Relaxed crystal structures

LiSbS2 (Pna21), relaxed in r2SCAN:
{"group": "Pna2_1", "cell": {"a": 5.551, "b": 5.589, "c": 11.321}, "sites": [["Li", "4a", 0.5118, -0.0057, 0.235], ["Sb", "4a", 0.0248, 0.0159, 0.0053], ["S", "4a", 0.4823, 0.031, 0.9735], ["S", "4a", 0.0177, 0.0058, 0.2151]]}

LiSbS2 (Pna21), relaxed in r2SCAN:
{"group": "Pna2_1", "cell": {"a": 5.529, "b": 11.013, "c": 5.519}, "sites": [["Li", "4a", 0.4953, 0.126, 0.46], ["Sb", "4a", 0.0177, 0.125, -0.0226], ["S", "4a", 0.4692, 0.1257, 0.9569], ["S", "4a", -0.0134, 0.1257, 0.4299]]}

LiLaS2 (Pna21), relaxed in r2SCAN:
{"group": "Pna2_1", "cell": {"a": 5.661, "b": 12.006, "c": 5.761}, "sites": [["Li", "4a", 0.4828, 0.1555, 0.55], ["La", "4a", -0.0031, 0.1225, 0.0259], ["S", "4a", 0.4972, 0.1398, 1.0099], ["S", "4a", 0.006, 0.1221, 0.5247]]}
